Relaxed structures: amorphous SiO2/HfO2 with an oxide layer of 75% Dy and 25% In

Each slab has the added oxide between SiO2 below and HfO2 above. Learned potentials melted, quenched and relaxed it. DFT then relaxed only its middle, for up to 12 steps.

A slab (Dy6Hf24In2O108Si24), relaxed in r2SCAN:
164
Lattice="10.5 0 0 0 10.5 0 0 0 29" pbc="T T F"
O 7.792 6.409 5.229
O 9.318 0.576 5.342
O 5.131 6.697 5.337
O 4.4 3.028 5.419
O 6.5 4.325 5.382
O 0.735 9.336 5.366
O 9.634 3.344 5.513
O 1.735 3.892 5.604
O 2.828 7.731 5.626
O 7.236 1.981 5.667
O 10.344 5.91 5.72
Si 6.416 5.857 5.803
Si 8.843 1.992 6.003
Si 5.953 2.95 5.984
O 9.013 8.357 5.982
Si 0.259 4.372 6.123
Si 9.833 9.723 6.079
Si 9.035 6.769 6.184
Si 2.049 9.017 6.224
Si 3.193 3.701 6.332
O 2.794 10.474 6.331
Si 3.943 6.858 6.439
O 3.531 5.275 6.813
O 6.294 5.914 7.433
O 3.059 2.506 7.454
O 9.304 1.963 7.572
O 5.747 2.725 7.573
Si 2.815 0.906 7.684
O 4.352 7.884 7.676
O 1.593 8.544 7.706
O 9.842 10.011 7.679
O 0.318 4.396 7.751
O 8.743 6.346 7.757
O 6.451 9.129 8.094
Si 10.226 0.905 8.406
O 1.346 0.961 8.375
Si 7.461 5.685 8.535
O 3.918 0.04 8.569
Si 4.837 9.161 8.556
O 7.516 4.09 8.852
Si 6.486 2.838 9.053
Si 0.567 5.203 9.124
O 0.263 6.797 9.06
Si 1.136 8.137 9.213
Si 6.81 8.34 9.517
O 2.117 5.133 9.602
O 7.376 1.596 9.682
O 7.085 6.716 9.732
O 9.923 1.213 9.93
O 2.505 7.749 9.996
O 8.177 8.982 10.006
O 5.3 8.708 10.091
O 5.423 3.07 10.237
O 10.063 4.609 10.236
O 0.261 9.143 10.189
Si 2.628 6.264 10.68
Si 8.581 1.52 10.78
O 4.155 5.93 11.048
Si 9.371 9.225 11.043
O 8.835 2.866 11.607
O 8.75 0.166 11.75
Si 10.048 3.944 11.72
Si 5.31 2.846 11.863
O 1.728 6.219 11.997
O 0.978 3.331 12.142
O 3.882 2.271 12.214
O 9.26 8.305 12.354
O 6.506 1.955 12.54
O 5.647 4.316 12.535
Si 4.832 5.749 12.499
O 5.938 6.837 12.813
O 9.806 5.053 12.889
Dy 2.092 1.679 13.152
Dy 8.013 6.452 13.158
O 0.546 0.011 13.376
Hf 1.542 4.992 13.577
O 3.735 5.47 13.73
Hf 8.889 9.829 13.921
Si 7.02 1.979 14.126
O 8.379 2.76 14.413
O 7.238 0.381 14.454
O 1.881 3.267 14.615
O 8 8.117 14.571
O 7.233 5.459 15.048
O 5.811 2.574 15.115
O 2.997 0.819 15.192
O 1.087 5.927 15.178
In 1.417 9.884 15.155
Dy 5.154 4.772 15.376
O 9.839 9.943 15.587
O 2.061 8.283 16.223
Dy 8.799 3.782 16.286
Hf 7.435 7.155 16.252
Dy 5.026 0.882 16.5
O 5.419 6.948 16.53
Dy 1.98 2.436 16.645
O 9.123 6.121 16.698
Hf 2.118 6.318 16.827
O 3.445 4.797 16.881
O 1.12 0.382 17.281
O 8.548 1.625 17.262
O 8.36 8.691 17.329
O 0.24 3.505 17.481
Hf 9.521 10.345 17.641
O 3.868 2.232 17.67
O 7.335 3.99 17.844
O 4.103 9.801 17.782
Hf 2.091 9.238 18.157
O 0.79 6.028 18.258
Hf 9.458 7.132 18.362
O 3.089 7.372 18.398
O 7.263 6.813 18.47
Hf 5.091 7.363 18.51
O 5.975 0.905 18.597
O 0.172 8.732 18.586
In 4.132 3.859 18.98
Hf 7.706 1.84 19.132
Hf 0.325 4.31 19.3
O 5.228 5.596 19.326
O 8.787 0.248 19.432
Hf 7.279 5.011 19.518
Hf 4.5 0.007 19.675
O 2.201 3.655 19.748
O 9.248 5.703 19.733
O 5.558 8.821 19.838
O 9.119 3.247 19.853
O 6.019 3.262 19.913
O 2.553 9.989 19.883
O 0.55 1.828 21.509
O 4.048 1.83 21.509
O 7.549 1.83 21.51
O 0.55 7.08 21.501
O 4.051 7.081 21.501
O 7.552 7.081 21.502
O 0.551 4.356 21.699
O 4.047 4.355 21.696
O 7.549 4.357 21.698
O 0.55 9.607 21.698
O 4.055 9.608 21.698
O 7.553 9.61 21.695
Hf 2.299 3.238 21.991
Hf 5.798 3.241 21.988
Hf 9.299 3.241 21.99
Hf 2.303 8.492 21.981
Hf 5.803 8.492 21.982
Hf 9.301 8.492 21.984
Hf 0.551 0.576 23.092
Hf 4.053 0.576 23.091
Hf 7.552 0.576 23.092
Hf 0.552 5.828 23.086
Hf 4.05 5.829 23.084
Hf 7.55 5.829 23.086
O 2.298 1.869 23.467
O 5.796 1.873 23.464
O 9.302 1.871 23.464
O 2.301 4.679 23.516
O 5.798 4.683 23.51
O 9.299 4.681 23.513
O 2.299 7.121 23.454
O 5.801 7.124 23.456
O 9.303 7.122 23.458
O 2.303 9.927 23.511
O 5.805 9.929 23.513
O 9.299 9.928 23.516

A slab (Dy6Hf24In2O108Si24), relaxed in r2SCAN:
164
Lattice="10.5 0 0 0 10.5 0 0 0 29" pbc="T T F"
O 3.676 7.601 5.13
O 5.307 5.463 5.345
O 3.082 10.198 5.264
O 2.122 2.226 5.427
O 2.661 4.949 5.42
O 0.123 4.007 5.622
O 5.762 9.239 5.637
Si 3.829 6.07 5.727
Si 4.127 9.036 5.809
O 0.396 0.261 5.855
O 7.866 4.524 5.879
O 7.292 7.121 5.87
O 8.358 9.813 5.934
Si 1.979 0.696 6.002
O 8.884 2.026 5.98
Si 1.704 3.715 5.983
Si 6.698 5.622 6.226
Si 9.169 3.607 6.304
Si 7.172 8.71 6.303
Si 9.377 0.523 6.432
O 3.804 6.419 7.31
O 4.008 9.13 7.426
O 2.336 0.606 7.597
O 1.901 3.538 7.586
O 6.119 5.39 7.778
O 9.402 3.874 7.889
O 7.287 8.563 7.937
O 9.405 0.626 8.059
O 8.967 6.445 8.173
Si 3.455 10.267 8.421
Si 4.685 5.792 8.501
Si 9.754 5.168 8.794
O 0.86 5.498 8.846
Si 8.414 7.812 8.847
O 9.781 8.687 8.843
O 4.608 0.813 8.944
Si 2.037 4.337 8.973
O 3.649 4.688 9.131
Si 9.786 10.217 9.381
O 5.01 6.838 9.675
O 2.946 9.459 9.722
O 0.681 0.045 10.127
O 1.618 3.421 10.217
O 7.644 7.74 10.259
O 9.261 5.228 10.361
Si 4.602 1.128 10.577
O 8.753 10.088 10.659
Si 1.767 9.542 10.823
O 1.172 8.016 10.948
O 3.057 1.421 11.016
O 5.424 2.46 11.122
Si 4.64 6.529 11.201
O 5.23 10.286 11.241
O 3.066 6.269 11.346
Si 8.278 8.711 11.403
Si 2.172 2.702 11.575
O 5.444 5.175 11.687
Si 9.424 5.896 11.85
Si 1.707 6.876 11.966
Si 4.949 3.647 12.148
O 9.246 7.569 12.085
O 3.348 3.667 12.204
O 0.565 5.72 12.173
O 5.24 7.663 12.187
O 2.299 9.831 12.329
O 7.242 9.22 12.521
Si 5.603 9.282 12.454
O 1.077 2.587 12.706
O 8.448 5.18 12.868
O 2.132 7.463 13.41
O 5.479 3.665 13.678
Si 1.833 9.044 13.717
Dy 6.573 5.805 13.804
O 0.267 9.347 13.81
O 4.917 9.699 13.787
Dy 0.77 4.231 14.241
O 7.401 7.51 14.73
In 9.158 8.525 14.719
O 10.283 6.093 14.942
O 2.972 1.556 15.125
O 2.785 4.54 15.097
O 2.505 9.533 15.092
Hf 4.161 3.064 15.316
O 5.564 1.563 15.549
O 9.223 10.472 15.544
O 10.253 2.94 15.639
Hf 4.364 10.449 15.574
Dy 0.805 0.852 15.731
O 5.526 6.1 15.761
O 6.139 9.505 16.25
Dy 7.494 0.843 16.362
Hf 6.545 7.623 16.694
Hf 10.354 6.351 16.842
O 8.862 7.863 16.799
Dy 3.563 5.796 16.852
O 1.742 7.182 16.852
O 4.307 3.545 17.225
O 1.084 1.96 17.541
O 3.807 10.402 17.539
O 8.829 5.073 17.578
O 8.192 2.351 17.744
Hf 10.049 3.224 17.713
O 4.591 7.798 17.666
O 0.759 9.854 17.692
O 0.978 4.845 17.773
In 2.544 8.72 17.997
O 8.006 10.269 18.238
Hf 9.606 9.03 18.391
O 4.717 5.502 18.737
O 6.951 7.047 18.73
O 10.249 7.178 18.968
Hf 4.626 3.537 19.232
Hf 4.626 0.315 19.408
O 6.076 1.748 19.361
Hf 8.089 5.504 19.41
Dy 1.34 0.996 19.457
O 3.396 1.929 19.513
O 2.787 7.142 19.497
Hf 8.151 1.254 19.551
O 9.914 2.138 19.551
Hf 1.282 5.745 19.604
Hf 4.875 7.256 19.621
O 6.575 4.326 19.974
O 2.768 4.412 20.021
O 9.899 4.718 20.015
O 5.865 9.277 19.965
O 2.866 9.78 19.956
O 9.801 9.995 20.069
O 1.092 0.494 21.63
O 4.592 0.497 21.625
O 8.083 0.496 21.627
O 1.094 5.746 21.634
O 4.596 5.748 21.636
O 8.085 5.747 21.638
O 1.096 3.217 21.823
O 4.593 3.22 21.828
O 8.091 3.22 21.826
O 1.095 8.467 21.826
O 4.598 8.466 21.829
O 8.094 8.466 21.826
Hf 2.845 4.333 22.117
Hf 6.342 4.337 22.12
Hf 9.844 4.333 22.115
Hf 2.847 9.581 22.11
Hf 6.344 9.583 22.11
Hf 9.844 9.582 22.111
Hf 1.094 1.744 23.213
Hf 4.593 1.742 23.213
Hf 8.09 1.746 23.212
Hf 1.095 6.996 23.218
Hf 4.596 6.996 23.223
Hf 8.093 6.997 23.222
O 2.846 0.447 23.583
O 6.339 0.45 23.584
O 9.837 0.449 23.583
O 2.841 2.889 23.642
O 6.342 2.892 23.642
O 9.845 2.89 23.635
O 2.844 5.699 23.592
O 6.341 5.7 23.6
O 9.845 5.699 23.59
O 2.845 8.141 23.64
O 6.347 8.145 23.645
O 9.845 8.142 23.64

A slab (Dy6Hf24In2O108Si24), relaxed in r2SCAN:
164
Lattice="10.5 0 0 0 10.5 0 0 0 29" pbc="T T F"
O 2.317 4.683 5.035
O 4.77 3.497 5.228
O 10.159 4.002 5.197
O 4.715 6.122 5.305
O 7.372 3.883 5.587
Si 3.841 4.795 5.627
O 1.594 2.268 5.808
Si 1.159 3.825 5.823
O 6.919 7.622 5.839
O 6.469 1.469 6.06
Si 6.066 3.047 6.111
Si 8.874 3.632 6.149
O 2.811 0.039 6.181
O 8.157 9.908 6.181
Si 5.41 7.195 6.315
O 8.982 2.022 6.442
O 4.389 8.449 6.383
O 9.612 7.793 6.595
Si 7.846 0.887 6.738
Si 8.081 8.376 6.723
Si 2.26 1.358 6.957
Si 3.17 9.232 7.074
O 3.602 4.779 7.226
O 1.856 8.238 7.241
O 1.033 4.197 7.41
O 8.996 4.578 7.471
O 5.712 3.369 7.683
Si 0.318 7.854 7.716
O 3.384 2.216 7.769
O 5.585 6.609 7.83
O 1.217 0.791 8.06
Si 4.162 3.597 8.168
O 7.768 0.681 8.323
Si 10.361 4.846 8.324
O 7.567 8.204 8.282
O 0.245 6.421 8.49
O 3.718 9.927 8.45
O 10.392 9.069 8.692
Si 6.39 7.38 9.016
Si 0.434 0.023 9.237
O 4.285 3.886 9.725
O 9.81 1.002 9.794
Si 8.19 1.099 9.829
O 10.294 4.317 9.816
O 5.49 8.45 9.826
Si 4.117 9.305 9.901
O 7.739 2.624 10.041
O 6.895 6.256 10.112
Dy 6.262 3.959 10.469
O 2.983 8.275 10.462
O 1.389 10.249 10.513
O 7.654 0.064 10.946
O 4.28 0.046 10.959
Si 0.138 4.651 11.343
Si 1.8 8.941 11.387
O 1.553 5.398 11.701
O 0.578 8.056 11.801
O 0.407 3.168 11.937
O 9.484 5.612 12.005
In 7.632 6.741 11.996
Si 3.55 0.308 12.398
O 2.616 1.628 12.473
O 6.615 2.192 12.585
O 6.682 4.781 12.623
O 2.585 9.539 12.712
Dy 7.22 0.142 12.972
Si 1.439 2.581 13.032
O 3.892 5.762 12.953
Si 2.36 5.35 13.112
O 8.492 8.327 13.159
In 10.309 7.125 13.402
O 4.773 0.356 13.476
Si 7.04 3.408 13.498
O 6.252 7.217 13.524
O 2.273 3.819 13.723
O 8.596 3.405 13.883
O 0.431 1.956 14.111
O 1.593 6.327 14.188
Hf 5.365 5.61 14.277
O 5.967 3.666 14.74
Si 9.602 2.556 14.873
O 9.104 6.373 14.942
O 6.672 9.644 14.958
Hf 7.616 7.796 15.071
O 8.707 1.197 15.156
Hf 4.877 10.369 15.426
O 3.939 5.267 15.715
O 3.136 1.117 15.845
O 4.031 8.727 15.769
O 6.438 6.321 16.005
Dy 2.782 7.092 16.015
O 10.01 3.536 16.061
Dy 4.147 3.127 16.172
O 8.892 8.772 16.238
O 0.612 0.7 16.529
O 5.637 1.373 16.629
Hf 9.265 0.046 16.744
Dy 9.973 5.577 16.816
O 0.771 7.393 16.883
Si 2.058 1.05 17.064
O 2.246 2.563 17.768
Hf 6.529 5.332 17.809
O 5.213 3.685 17.939
O 8.33 6.325 18.04
O 7.985 0.66 18.171
O 2.946 7.367 18.156
O 2.445 10.381 18.174
O 7.689 3.59 18.294
Hf 6.349 1.936 18.384
Hf 1.225 8.397 18.564
O 10.181 9.826 18.646
O 10.419 4.382 18.946
O 5.728 6.404 19.131
O 5.152 0.736 19.402
Hf 1.499 3.299 19.555
O 0.097 7.253 19.664
Hf 8.866 3.52 19.918
Dy 3.779 6.616 19.906
Hf 8.702 7.068 19.911
Hf 3.442 0.114 19.98
Hf 8.994 0.241 19.958
O 10.279 1.969 19.958
O 2.414 4.93 20.296
O 7.654 1.826 20.4
O 2.585 8.764 20.363
O 7.996 8.889 20.383
O 2.447 1.718 20.464
O 7.974 5.263 20.512
O 3.744 0.005 22.094
O 3.742 3.507 22.098
O 8.993 3.504 22.102
O 3.738 7.014 22.096
O 8.99 7.003 22.1
O 8.995 10.498 22.102
O 1.218 0.006 22.289
O 6.47 0.005 22.295
O 1.217 3.507 22.29
O 6.469 3.506 22.296
O 1.213 7.008 22.29
O 6.465 7.005 22.293
Hf 2.335 1.756 22.579
Hf 7.585 1.754 22.588
Hf 2.331 5.259 22.581
Hf 7.582 5.257 22.586
Hf 2.334 8.757 22.578
Hf 7.583 8.755 22.585
Hf 4.997 0.004 23.68
Hf 10.252 0.002 23.681
Hf 4.997 3.505 23.682
Hf 10.249 3.504 23.683
Hf 4.994 7.007 23.681
Hf 10.247 7.005 23.682
O 0.898 1.754 24.103
O 3.706 1.758 24.051
O 6.146 1.754 24.108
O 8.958 1.757 24.057
O 0.896 5.256 24.105
O 3.702 5.261 24.052
O 6.143 5.256 24.108
O 8.956 5.257 24.056
O 0.898 8.756 24.105
O 3.705 8.761 24.052
O 6.145 8.753 24.108
O 8.956 8.754 24.058

A slab (Dy6Hf24In2O108Si24), relaxed in r2SCAN:
164
Lattice="10.5 0 0 0 10.5 0 0 0 29" pbc="T T F"
O 1.498 8.148 5.034
O 9.318 9.075 5.136
O 4.139 8.991 5.163
O 6.758 9.815 5.403
O 3.448 6.298 5.454
Si 2.994 7.885 5.637
Si 0.307 8.926 5.825
O 0.81 10.486 5.928
Si 5.265 9.789 6.09
Si 8.231 9.89 6.062
O 5.073 0.924 6.264
O 8.931 0.849 6.453
O 4.364 3.748 6.494
O 0.397 2.699 6.706
Si 3.603 5.219 6.714
Si 0.012 1.104 6.816
Si 4.455 2.186 7.101
O 2.082 4.79 7.145
O 2.825 8.132 7.244
O 10.45 8.149 7.243
O 2.952 1.601 7.299
O 5.263 8.869 7.467
O 8.076 9.159 7.495
Si 1.056 3.74 7.815
O 4.382 6.175 7.822
O 8.307 6.559 7.914
Si 4.171 7.804 8.103
Si 9.045 8.014 8.073
O 0.596 0.721 8.315
O 5.297 2.321 8.5
Si 2.056 1.378 8.633
O 6.665 4.502 8.615
O 10.365 4.466 8.621
O 1.789 2.923 9.034
Si 7.537 5.788 9.15
O 7.698 2.143 9.298
Si 6.401 3.113 9.331
O 4.147 8.208 9.644
O 9.291 8.333 9.612
O 2.795 0.568 9.825
O 6.628 6.864 9.874
Si 9.969 4.375 10.218
O 8.604 5.243 10.263
O 9.256 0.382 10.387
Dy 6.04 8.741 10.361
Si 8.493 1.769 10.665
O 9.638 2.9 10.834
Si 9.573 9.369 10.809
O 5.921 3.308 10.862
Si 3.541 0.741 11.244
O 0.631 4.954 11.187
O 5.229 0.348 11.274
O 0.452 9.116 11.489
O 3.889 2.231 11.688
O 8.263 9.023 11.759
O 7.388 1.61 11.852
Si 5.668 2.011 11.861
O 3.022 10.238 12.418
O 6.015 8.372 12.633
Si 0.748 5.071 12.812
Dy 1.605 8.592 13.136
Si 7.458 8.924 13.13
O 1.378 6.485 13.216
O 5.515 2.006 13.527
O 1.691 3.865 13.479
O 9.785 4.824 13.463
Dy 4.838 9.905 13.672
O 7.178 10.237 13.99
O 8.234 7.885 14.151
O 3.506 8.281 14.438
O 0.01 9.554 14.459
Dy 8.316 5.469 14.703
In 4.853 3.794 14.8
O 6.913 3.869 14.821
Si 1.713 3.094 14.885
O 0.669 1.89 15.07
O 3.201 2.377 15.106
O 4.087 5.658 15.053
Si 9.481 8.483 15.091
Dy 6.957 1.587 15.241
O 10.133 7.052 15.386
Si 3.793 7.147 15.584
O 5.176 0.145 15.728
O 1.673 4.136 16.163
Hf 10.451 0.509 16.29
O 5.08 7.715 16.417
O 9.019 9.314 16.385
Hf 3.55 0.85 16.476
O 8.754 1.641 16.508
O 9.316 4.898 16.549
O 1.927 10.198 16.455
Hf 0.665 5.861 16.602
O 2.482 7.17 16.671
O 5.39 2.677 16.753
In 9.018 3.309 17.841
O 0.482 2.095 18.005
O 0.24 7.378 18.04
Hf 5.623 8.568 18.08
O 3.289 1.807 18.166
Si 5.499 3.362 18.242
Hf 1.91 8.73 18.25
O 3.828 9.78 18.177
O 6.929 4.205 18.332
O 0.231 10.026 18.298
O 7.078 10.028 18.307
O 0.585 4.814 18.374
O 7.174 7.23 18.354
O 4.067 4.269 18.474
Dy 8.887 8.655 18.557
Hf 2.017 3.337 18.68
O 5.623 2.113 19.351
O 4.776 7.471 19.429
O 8.828 1.954 19.471
O 2.123 7.199 19.65
Hf 3.687 0.648 19.823
Hf 7.194 0.776 19.846
Hf 0.149 0.923 19.785
Hf 7.415 5.782 19.779
Hf 3.809 5.877 19.889
Hf 0.284 6.15 19.864
O 9.066 7.145 20.112
O 2.038 9.935 20.132
O 1.901 2.022 20.194
O 9.06 4.67 20.202
O 2.07 4.693 20.323
O 8.985 10.086 20.327
O 5.441 10.151 20.349
O 5.589 4.99 20.409
O 0.271 0.68 21.956
O 3.756 0.673 21.951
O 7.276 0.675 21.956
O 0.273 5.929 21.951
O 3.773 5.925 21.954
O 7.255 5.928 21.956
O 3.766 3.396 22.137
O 7.261 3.402 22.144
O 3.77 8.648 22.145
O 0.271 8.652 22.143
O 0.267 3.406 22.154
O 7.273 8.652 22.153
Hf 2.019 4.519 22.435
Hf 5.511 4.522 22.439
Hf 9.014 4.517 22.436
Hf 2.02 9.77 22.437
Hf 5.519 9.763 22.435
Hf 9.023 9.771 22.442
Hf 0.268 1.933 23.54
Hf 3.764 1.932 23.532
Hf 7.264 1.935 23.534
Hf 0.271 7.186 23.534
Hf 3.769 7.182 23.538
Hf 7.268 7.181 23.54
O 2.015 0.641 23.912
O 5.514 0.641 23.898
O 9.021 0.643 23.914
O 2.021 5.892 23.906
O 5.514 5.89 23.917
O 9.017 5.892 23.902
O 2.021 3.084 23.963
O 5.511 3.082 23.963
O 9.01 3.083 23.962
O 2.019 8.334 23.964
O 5.518 8.332 23.965
O 9.024 8.332 23.966

A slab (Dy6Hf24In2O108Si24), relaxed in r2SCAN:
164
Lattice="10.5 0 0 0 10.5 0 0 0 29" pbc="T T F"
O 9.98 6.447 5.189
O 8.835 9.25 5.21
O 1.002 4.284 5.536
O 8.344 1.584 5.617
Si 9.176 7.733 5.828
O 8.813 4.104 5.931
O 4.013 0.08 5.991
O 3.7 4.014 5.953
Si 10.143 5.045 6.03
O 7.734 7.048 6.02
O 5.351 8.254 5.984
Si 8.335 0.041 6.139
O 2.123 1.965 6.056
O 6.27 3.27 6.201
Si 2.203 3.553 6.361
O 1.362 9.98 6.415
Si 7.845 2.907 6.452
O 6.756 10.362 6.478
Si 2.582 0.539 6.644
O 5.545 5.747 6.571
Si 5.262 9.753 6.607
Si 6.294 7.138 6.701
Si 5.084 4.227 6.769
O 10.095 8.07 7.125
O 9.394 0.018 7.394
Si 0.196 9.522 7.48
O 10.331 5.324 7.632
O 1.98 3.914 7.949
O 7.871 2.614 8.067
O 2.798 0.661 8.243
O 6.611 7.559 8.248
O 4.989 9.603 8.194
O 4.756 4.007 8.339
Si 0.583 4.335 8.679
O 10.26 2.956 8.852
O 0.914 9.46 8.929
Si 4.183 0.266 9.041
O 5.131 1.575 9.274
Si 8.86 2.232 9.308
Si 4.758 3.119 9.717
O 8.959 0.719 9.781
Si 6.282 7.696 9.84
O 0.906 5.103 10.044
O 10.064 7.428 10.026
O 4.681 7.796 10.097
Si 0.701 8.601 10.25
O 2.14 7.905 10.428
O 6.574 6.252 10.52
O 3.839 10.118 10.487
O 7.049 8.868 10.645
O 3.432 2.871 10.66
O 8.287 2.894 10.71
O 5.756 3.853 10.765
Si 10.381 6.062 10.816
Si 3.538 8.528 10.921
O 9.106 5.211 11.272
Si 5.606 5.339 11.44
O 0.207 9.45 11.519
Dy 8.574 10.108 11.479
O 4.059 5.721 11.609
Si 9.015 3.699 11.876
Si 3.359 2.407 12.238
O 0.6 6.537 12.196
O 2.612 0.983 12.42
O 10.369 3.049 12.44
O 3.452 8.684 12.526
O 6.262 5.455 12.948
O 4.755 2.002 13.045
Dy 4.955 10.351 12.954
O 2.719 3.526 13.217
In 2.769 5.569 13.162
O 8.19 3.789 13.321
Dy 1.363 10.1 13.411
O 9.667 0.429 13.535
O 7.194 10.334 13.503
Si 10.336 6.624 13.66
O 8.734 6.32 13.759
Si 7.53 5.189 13.887
O 0.057 8.116 14.167
O 0.802 5.514 14.327
Hf 10.171 2.442 14.367
Si 8.377 0.198 14.559
O 3.778 6.583 14.677
O 1.29 1.533 14.81
O 4.128 10.162 14.861
Dy 3.472 1.941 15.238
O 8.422 1.645 15.317
O 7.057 5.144 15.433
O 1.808 9.466 15.525
O 8.725 9.476 15.614
Hf 3.52 8.328 15.826
O 10.035 3.724 15.932
O 2.793 4.074 15.912
In 4.762 5.176 15.961
O 5.264 3.143 16.137
O 5.651 8.144 16.102
Hf 0.275 8.476 16.233
Hf 1.151 4.956 16.297
O 1.605 7.048 16.441
Hf 7.582 7.985 16.532
O 9.412 6.919 16.777
Dy 7.897 3.458 16.915
O 4.078 6.519 17.429
O 3.676 1.216 17.491
O 3.52 8.998 17.799
O 6.897 6.71 17.909
O 6.968 1.676 17.993
O 7.137 9.218 18.032
Hf 4.962 2.726 18.162
O 10.403 8.787 18.234
O 1.039 5.073 18.259
Hf 5.299 7.985 18.347
O 6.315 4.203 18.386
O 8.822 4.821 18.625
Hf 10.169 6.461 18.75
O 3.545 3.79 18.807
Hf 3.493 0.09 19.096
Hf 6.853 0.268 19.319
Dy 3.038 5.721 19.269
Hf 7.149 5.561 19.501
O 5.167 9.55 19.629
O 1.58 0.325 19.745
O 5.058 1.484 19.836
O 8.777 0.407 19.88
O 5.188 6.663 19.897
O 1.326 7.066 19.913
Hf 10.418 9.809 19.895
O 8.636 7.017 19.97
O 3.353 3.239 21.531
O 6.857 3.244 21.533
O 10.354 3.241 21.528
O 3.368 8.493 21.539
O 6.864 8.495 21.543
O 10.359 8.49 21.54
O 3.359 0.717 21.729
O 6.86 0.721 21.735
O 10.359 0.716 21.722
O 3.359 5.97 21.726
O 6.859 5.971 21.733
O 10.359 5.969 21.726
Hf 1.608 1.835 22.013
Hf 5.108 1.835 22.019
Hf 8.611 1.836 22.016
Hf 1.61 7.086 22.021
Hf 5.111 7.087 22.025
Hf 8.611 7.089 22.026
Hf 3.355 4.5 23.112
Hf 6.858 4.5 23.117
Hf 10.357 4.499 23.111
Hf 3.36 9.751 23.12
Hf 6.861 9.753 23.124
Hf 10.361 9.753 23.118
O 1.607 0.403 23.544
O 5.107 0.403 23.549
O 8.614 0.404 23.546
O 1.606 3.21 23.481
O 5.106 3.21 23.486
O 8.608 3.211 23.485
O 1.608 5.649 23.542
O 5.105 5.649 23.548
O 8.61 5.65 23.546
O 1.613 8.461 23.49
O 5.111 8.463 23.495
O 8.611 8.462 23.498

A slab (Dy6Hf24In2O108Si24), relaxed in r2SCAN:
164
Lattice="10.5 0 0 0 10.5 0 0 0 29" pbc="T T F"
O 6.786 10.088 5.143
O 9.535 0.22 5.348
O 4.285 0.281 5.337
O 1.712 0.873 5.272
O 4.627 8.132 5.403
O 7.779 2.079 5.703
O 3.583 2.873 5.695
O 4.343 5.45 5.65
O 2.183 6.984 5.718
Si 5.308 9.598 5.754
Si 8.001 0.454 5.881
Si 3.167 1.306 5.904
O 9.868 6.897 6.028
Si 0.483 0.132 6.083
Si 3.774 6.914 6.114
O 8.024 4.979 6.294
O 0.832 9.074 6.357
Si 4.42 4.039 6.478
Si 0.841 7.464 6.506
Si 7.532 3.424 6.626
O 5.934 3.531 6.685
Si 8.569 6.41 6.917
O 7.524 7.674 7.159
O 5.565 9.463 7.351
O 7.997 10.326 7.41
O 0.487 0.898 7.53
O 3.092 1.121 7.509
O 3.866 6.94 7.759
Si 7.041 9.083 7.913
O 8.294 2.97 7.978
O 3.903 4.361 7.992
O 1.005 6.893 8.03
O 9.058 6.115 8.427
Si 1.804 0.98 8.475
Si 3.947 5.738 8.865
Si 10.396 6.58 9.182
O 1.884 2.357 9.385
Si 8.025 2.485 9.508
O 7.082 8.924 9.489
O 1.538 10.419 9.692
O 7.639 0.931 9.887
O 2.733 5.816 9.867
O 5.245 5.927 9.875
O 6.697 3.24 10.005
O 10.251 7.903 10.084
O 0.293 5.367 10.164
O 9.349 2.957 10.273
O 4.233 2.918 10.398
Si 7.432 10.016 10.643
Si 2.721 2.595 10.744
Si 1.682 5.329 10.954
Si 5.641 3.002 11.2
Si 1.232 0.34 11.271
O 8.831 9.637 11.346
O 2.107 3.869 11.533
Si 5.579 5.936 11.488
O 2.691 1.143 11.625
Si 10.019 8.532 11.559
O 0.216 1.495 11.774
O 6.355 9.718 11.828
Si 9.683 2.781 11.865
O 5.767 4.394 12.034
O 6.954 6.594 12.011
O 0.802 9.464 11.972
O 5.659 1.765 12.207
O 1.76 6.429 12.155
O 4.333 6.462 12.357
O 3.325 8.84 12.415
In 4.49 0.002 12.572
O 8.277 2.55 12.621
O 10.177 4.163 12.558
O 9.534 7.533 12.697
Si 3.054 7.324 12.811
In 7.589 8.259 13.203
Dy 8.012 4.864 13.422
Dy 7.057 1.493 14.135
Dy 0.984 5.122 14.183
O 7.901 9.938 14.31
O 2.604 7.039 14.35
O 5.051 0.449 14.469
O 6.809 3.626 14.732
O 1.855 3.375 14.863
O 9.473 5.272 14.92
O 7.521 7.012 14.895
O 9.051 1.671 15.393
O 2.63 9.96 15.566
O 0.048 8.421 15.718
Hf 2.047 8.187 15.93
Dy 9.106 10.026 16.019
O 5.189 5.674 16.105
O 4.369 2.746 16.289
Hf 9.359 6.73 16.286
O 4.769 8.63 16.319
Hf 4.466 0.118 16.352
O 0.877 5.976 16.399
Hf 5.922 3.923 16.48
Hf 6.214 7.279 16.53
Hf 2.341 2.845 16.621
O 6.463 0.929 16.86
Si 9.22 2.272 16.859
O 8.07 8.448 17.067
O 8.034 3.333 17.209
O 0.288 2.559 17.285
O 7.816 5.893 17.363
O 2.886 1.061 17.525
O 2.376 7.617 17.814
O 2.641 4.37 17.889
O 8.988 1.025 17.979
Hf 1.19 5.963 18.379
O 9.978 7.118 18.383
O 5.78 4.486 18.581
O 6.067 7.582 18.557
O 4.992 10.197 18.638
Hf 6.767 0.934 18.823
O 10.102 4.406 18.99
Hf 8.033 4.532 18.96
Hf 8.043 7.899 19.056
Dy 3.997 8.051 19.255
Hf 3.518 0.863 19.422
O 5.09 2.201 19.406
Hf 4.001 4.109 19.428
Dy 10.281 2.298 19.59
O 7.929 2.604 19.819
O 2.798 5.981 19.84
O 7.622 9.757 19.767
O 2.411 2.616 19.897
O 2.627 9.66 19.945
O 7.764 6.169 20.003
O 3.867 0.888 21.544
O 9.117 0.886 21.542
O 3.867 4.391 21.545
O 9.118 4.387 21.541
O 3.868 7.89 21.543
O 9.117 7.886 21.542
O 1.339 0.889 21.739
O 6.588 0.887 21.737
O 1.339 4.387 21.74
O 6.59 4.386 21.739
O 1.339 7.889 21.738
O 6.588 7.886 21.737
Hf 2.451 2.638 22.028
Hf 7.702 2.637 22.024
Hf 2.452 6.14 22.028
Hf 7.703 6.137 22.024
Hf 2.453 9.639 22.027
Hf 7.702 9.637 22.024
Hf 5.116 0.886 23.128
Hf 10.366 0.886 23.128
Hf 5.117 4.387 23.129
Hf 10.365 4.386 23.128
Hf 5.115 7.886 23.128
Hf 10.364 7.886 23.127
O 3.818 2.64 23.502
O 9.067 2.639 23.499
O 1.009 6.137 23.55
O 3.818 6.143 23.503
O 6.26 6.136 23.549
O 9.068 6.138 23.5
O 3.819 9.64 23.503
O 6.261 9.636 23.547
O 9.068 9.637 23.499
O 1.01 2.636 23.552
O 6.26 2.636 23.55
O 1.01 9.637 23.551
